Relaxed structures from a DFT study of these cases:
- Cl in place of one W atom 3.1 Å below the W(100) surface
- Cl in place of one W atom 4.6 Å below the W(100) surface

They can include metastable forms, forms that only their symmetry keeps from distorting, and reference structures, such as a clean host or a free molecule. Many lattices were held, and may come from another functional. Learned potentials proposed many of the starting structures, and made any amorphous part.

A slab (1 Cl and 55 W atoms), relaxed in rev-vdW-DF2 with the first 16 atoms held:
56
Lattice="8.9724 0 0 0 8.9724 0 0 0 23" pbc="T T F"
W 2.243 0 5.5
W 6.729 0 5.5
W 0 2.243 5.5
W 4.486 2.243 5.5
W 2.243 4.486 5.5
W 6.729 4.486 5.5
W 0 6.729 5.5
W 4.486 6.729 5.5
W 0 0 7.086
W 4.486 0 7.086
W 2.243 2.243 7.086
W 6.729 2.243 7.086
W 0 4.486 7.086
W 4.486 4.486 7.086
W 2.243 6.729 7.086
W 6.729 6.729 7.086
W 0 2.245 8.665
W 4.486 2.244 8.669
W 2.241 4.486 8.653
W 6.73 4.485 8.654
W -0.001 6.731 8.659
W 4.486 6.729 8.671
W 2.245 8.97 8.66
W 6.729 8.97 8.661
W 0 0.003 10.247
W 4.488 0.002 10.239
W 2.25 2.243 10.241
W 6.723 2.242 10.247
W 8.971 4.485 10.25
W 2.246 6.727 10.25
W 4.486 4.48 10.252
W 6.725 6.728 10.251
W 2.253 0.002 11.808
W 6.722 0.009 11.816
W 4.495 2.255 11.845
W 8.966 2.262 11.818
W 2.252 4.468 11.801
W 6.713 4.463 11.798
W -0.001 6.732 11.805
W 4.488 6.726 11.839
W 0 0.043 13.401
W 4.487 0.039 13.393
W 2.243 2.25 13.403
W 8.958 4.491 13.428
W 2.239 6.676 13.415
W 6.735 6.681 13.42
W 6.744 2.253 13.462
W 4.483 4.473 13.465
W 6.708 4.458 14.819
W 0.117 2.307 14.899
W 2.152 4.409 14.867
W 0.019 6.992 14.869
W 4.493 6.985 14.882
W 2.222 8.742 14.861
W 6.739 8.765 14.856
Cl 1.142 3.392 16.919

A slab (1 Cl and 55 W atoms), relaxed in rev-vdW-DF2 with the first 16 atoms held:
56
Lattice="8.9724 0 0 0 8.9724 0 0 0 23" pbc="T T F"
W 2.243 0 5.5
W 6.729 0 5.5
W 0 2.243 5.5
W 4.486 2.243 5.5
W 2.243 4.486 5.5
W 6.729 4.486 5.5
W 0 6.729 5.5
W 4.486 6.729 5.5
W 0 0 7.086
W 4.486 0 7.086
W 2.243 2.243 7.086
W 6.729 2.243 7.086
W 0 4.486 7.086
W 4.486 4.486 7.086
W 2.243 6.729 7.086
W 6.729 6.729 7.086
W 6.73 0.002 8.662
W 0.002 2.243 8.669
W 4.484 2.243 8.67
W 2.243 4.486 8.655
W 6.731 4.486 8.658
W 4.484 6.728 8.665
W 8.97 6.73 8.656
W 2.245 8.97 8.654
W 0.002 0.004 10.245
W 4.489 0.006 10.246
W 6.727 2.244 10.238
W 0 4.485 10.25
W 4.485 4.479 10.249
W 6.723 6.732 10.247
W 2.252 2.243 10.25
W 2.244 6.726 10.251
W 6.727 0.018 11.818
W 0.001 2.249 11.832
W 2.262 4.478 11.809
W 6.715 4.479 11.799
W 4.463 6.725 11.821
W 8.968 6.728 11.797
W 2.272 8.969 11.789
W 4.489 2.243 11.851
W 0.049 0.004 13.395
W 2.257 2.232 13.429
W 6.722 2.253 13.41
W 0.02 4.497 13.413
W 6.685 6.734 13.401
W 4.479 8.967 13.448
W 4.48 4.478 13.455
W 2.232 6.713 13.458
W 6.857 4.52 14.825
W 4.449 6.726 14.837
W 8.754 6.804 14.841
W 2.261 8.939 14.809
W 6.963 0.019 14.865
W 8.835 2.22 14.935
W 2.19 4.413 14.874
Cl 1.075 3.423 16.846

A slab (1 Cl and 55 W atoms), relaxed in rev-vdW-DF2 with the first 16 atoms held:
56
Lattice="8.9724 0 0 0 8.9724 0 0 0 23" pbc="T T F"
W 2.243 0 5.5
W 6.729 0 5.5
W 0 2.243 5.5
W 4.486 2.243 5.5
W 2.243 4.486 5.5
W 6.729 4.486 5.5
W 0 6.729 5.5
W 4.486 6.729 5.5
W 0 0 7.086
W 4.486 0 7.086
W 2.243 2.243 7.086
W 6.729 2.243 7.086
W 0 4.486 7.086
W 4.486 4.486 7.086
W 2.243 6.729 7.086
W 6.729 6.729 7.086
W 2.245 0 8.655
W 6.731 0.002 8.663
W 4.488 2.243 8.658
W 8.971 2.243 8.658
W 2.245 4.486 8.655
W 6.731 4.484 8.663
W 4.478 6.729 8.664
W 8.971 6.729 8.662
W 0.008 0.007 10.243
W 4.483 0.006 10.24
W 0.008 4.479 10.244
W 4.482 4.48 10.24
W 6.723 6.729 10.241
W 2.245 2.243 10.26
W 6.732 2.243 10.255
W 2.241 6.729 10.259
W 2.261 0.021 11.824
W 6.743 0 11.81
W 0.015 2.243 11.83
W 4.474 2.243 11.832
W 2.261 4.465 11.825
W 6.743 4.487 11.81
W 4.47 6.729 11.811
W 8.941 6.729 11.802
W 0.049 0.008 13.39
W 6.689 2.243 13.423
W 0.049 4.478 13.391
W 4.513 4.51 13.382
W 2.168 6.729 13.418
W 6.679 6.729 13.416
W 4.513 8.948 13.382
W 4.142 2.243 14.675
W 2.405 0.116 14.78
W 8.851 2.24 14.825
W 2.405 4.371 14.78
W 6.987 0.046 14.875
W 6.986 4.443 14.874
W 4.154 6.73 14.877
W 8.709 6.73 14.863
Cl 2.12 2.244 16.373

A slab (1 Cl and 55 W atoms), relaxed in rev-vdW-DF2 with the first 16 atoms held:
56
Lattice="8.9724 0 0 0 8.9724 0 0 0 23" pbc="T T F"
W 2.243 0 5.5
W 6.729 0 5.5
W 0 2.243 5.5
W 4.486 2.243 5.5
W 2.243 4.486 5.5
W 6.729 4.486 5.5
W 0 6.729 5.5
W 4.486 6.729 5.5
W 0 0 7.086
W 4.486 0 7.086
W 2.243 2.243 7.086
W 6.729 2.243 7.086
W 0 4.486 7.086
W 4.486 4.486 7.086
W 2.243 6.729 7.086
W 6.729 6.729 7.086
W 2.247 4.486 8.581
W 2.247 0 8.664
W 6.73 0 8.664
W 4.483 2.245 8.668
W 8.971 2.242 8.665
W 6.728 4.486 8.666
W 4.483 6.727 8.668
W 8.971 6.731 8.665
W 4.49 0 10.249
W 8.97 0 10.243
W 6.726 2.244 10.249
W 6.726 6.728 10.249
W 2.24 2.232 10.263
W 4.492 4.486 10.268
W 8.961 4.486 10.259
W 2.24 6.74 10.263
Cl 2.235 4.486 11.313
W 2.259 0 11.824
W 6.74 0 11.828
W 8.927 2.203 11.847
W 6.754 4.486 11.831
W 8.927 6.769 11.847
W 4.503 2.219 11.859
W 4.503 6.753 11.859
W 0.038 0 13.44
W 2.21 2.243 13.42
W 0.061 4.486 13.405
W 4.557 4.486 13.429
W 2.21 6.73 13.42
W 4.532 0 13.458
W 6.705 2.237 13.454
W 6.705 6.735 13.454
W 2.445 0 14.87
W 6.986 0 14.926
W 8.765 2.23 14.897
W 4.254 2.268 14.874
W 2.49 4.486 14.886
W 7.031 4.486 14.892
W 4.254 6.705 14.874
W 8.765 6.742 14.897

A slab (1 Cl and 55 W atoms), relaxed in rev-vdW-DF2 with the first 16 atoms held:
56
Lattice="8.9724 0 0 0 8.9724 0 0 0 23" pbc="T T F"
W 2.243 0 5.5
W 6.729 0 5.5
W 0 2.243 5.5
W 4.486 2.243 5.5
W 2.243 4.486 5.5
W 6.729 4.486 5.5
W 0 6.729 5.5
W 4.486 6.729 5.5
W 0 0 7.086
W 4.486 0 7.086
W 2.243 2.243 7.086
W 6.729 2.243 7.086
W 0 4.486 7.086
W 4.486 4.486 7.086
W 2.243 6.729 7.086
W 6.729 6.729 7.086
W 2.269 4.511 8.616
W 6.732 0.003 8.662
W 4.478 2.245 8.668
W 0.008 2.255 8.665
W 6.713 4.486 8.674
W 0 6.725 8.666
W 4.483 6.728 8.67
W 2.245 8.956 8.671
W 8.97 0.006 10.248
W 4.487 4.476 10.249
W 2.232 6.735 10.247
W 2.253 2.239 10.252
W 6.731 2.24 10.25
W 0.002 4.498 10.252
W 6.728 6.731 10.255
W 4.491 8.97 10.253
Cl 1.898 4.115 11.74
W 2.268 0.001 11.833
W 4.517 2.241 11.838
W 8.906 2.19 11.841
W 6.748 4.496 11.831
W 4.462 6.711 11.826
W 8.956 6.785 11.835
W 6.739 8.969 11.825
W 0.051 4.512 13.442
W 4.549 4.474 13.443
W 2.211 6.715 13.438
W 6.695 6.732 13.434
W 0.041 8.971 13.445
W 4.526 8.967 13.434
W 6.695 2.237 13.453
W 2.23 2.277 13.452
W 6.972 0.008 14.915
W 4.262 2.237 14.901
W 8.747 2.221 14.906
W 7.006 4.48 14.914
W 4.269 6.72 14.881
W 8.74 6.724 14.904
W 2.47 8.971 14.884
W 2.57 4.545 14.987

A slab (1 Cl and 55 W atoms), relaxed in rev-vdW-DF2 with the first 16 atoms held:
56
Lattice="8.9724 0 0 0 8.9724 0 0 0 23" pbc="T T F"
W 2.243 0 5.5
W 6.729 0 5.5
W 0 2.243 5.5
W 4.486 2.243 5.5
W 2.243 4.486 5.5
W 6.729 4.486 5.5
W 0 6.729 5.5
W 4.486 6.729 5.5
W 0 0 7.086
W 4.486 0 7.086
W 2.243 2.243 7.086
W 6.729 2.243 7.086
W 0 4.486 7.086
W 4.486 4.486 7.086
W 2.243 6.729 7.086
W 6.729 6.729 7.086
W 2.246 0.004 8.661
W 6.732 0.006 8.653
W 4.49 2.243 8.653
W 8.965 2.243 8.654
W 2.246 4.482 8.661
W 6.732 4.48 8.653
W 4.489 6.729 8.662
W 8.964 6.729 8.657
W 4.516 0.029 10.222
W 8.947 0.021 10.221
W 2.242 2.243 10.244
W 4.516 4.457 10.222
W 8.947 4.465 10.221
W 6.725 6.729 10.246
W 6.729 2.243 10.254
Cl 2.264 6.729 10.783
W 2.259 0.003 11.802
W 6.744 0 11.821
W 4.471 2.243 11.825
W 8.956 2.243 11.819
W 2.259 4.484 11.802
W 6.744 4.486 11.821
W 4.466 6.729 11.801
W 8.943 6.729 11.805
W 0.043 0.001 13.424
W 2.202 2.243 13.407
W 6.693 2.243 13.424
W 0.043 4.485 13.424
W 4.525 4.494 13.428
W 6.698 6.729 13.416
W 4.525 8.965 13.428
W 2.191 6.729 13.557
W 2.502 0.038 14.916
W 4.231 2.243 14.898
W 8.742 2.243 14.885
W 2.503 4.448 14.916
W 6.978 4.489 14.886
W 4.28 6.729 14.907
W 8.72 6.729 14.91
W 6.977 8.97 14.886

A slab (1 Cl and 55 W atoms), relaxed in rev-vdW-DF2 with the first 16 atoms held:
56
Lattice="8.9724 0 0 0 8.9724 0 0 0 23" pbc="T T F"
W 2.243 0 5.5
W 6.729 0 5.5
W 0 2.243 5.5
W 4.486 2.243 5.5
W 2.243 4.486 5.5
W 6.729 4.486 5.5
W 0 6.729 5.5
W 4.486 6.729 5.5
W 0 0 7.086
W 4.486 0 7.086
W 2.243 2.243 7.086
W 6.729 2.243 7.086
W 0 4.486 7.086
W 4.486 4.486 7.086
W 2.243 6.729 7.086
W 6.729 6.729 7.086
W 4.483 2.233 8.667
W 8.962 2.241 8.657
W 2.263 4.48 8.657
W 6.731 4.478 8.657
W 4.484 6.716 8.659
W 8.964 6.747 8.658
W 2.232 8.971 8.661
W 6.72 8.969 8.665
W 8.961 0.049 10.251
W 2.244 2.242 10.255
W 6.715 2.23 10.256
W 8.918 4.429 10.253
W 4.536 4.474 10.252
Cl 1.819 6.323 10.306
W 6.725 6.732 10.254
W 4.465 8.949 10.251
W 4.465 2.229 11.83
W 8.943 2.24 11.833
W 2.281 4.482 11.847
W 6.745 4.476 11.838
W 4.458 6.714 11.836
W 8.945 6.743 11.847
W 2.243 8.966 11.831
W 6.729 8.968 11.827
W 2.196 2.22 13.419
W 6.685 2.237 13.437
W 0.051 4.484 13.436
W 4.526 4.487 13.431
W 6.668 6.726 13.418
W 0.04 8.968 13.426
W 4.517 8.962 13.434
W 2.215 6.742 13.48
W 2.504 0.001 14.934
W 4.225 2.235 14.904
W 8.73 2.246 14.899
W 2.5 4.471 14.91
W 6.985 4.494 14.897
W 4.233 6.719 14.939
W 8.705 6.738 14.904
W 6.979 8.96 14.898
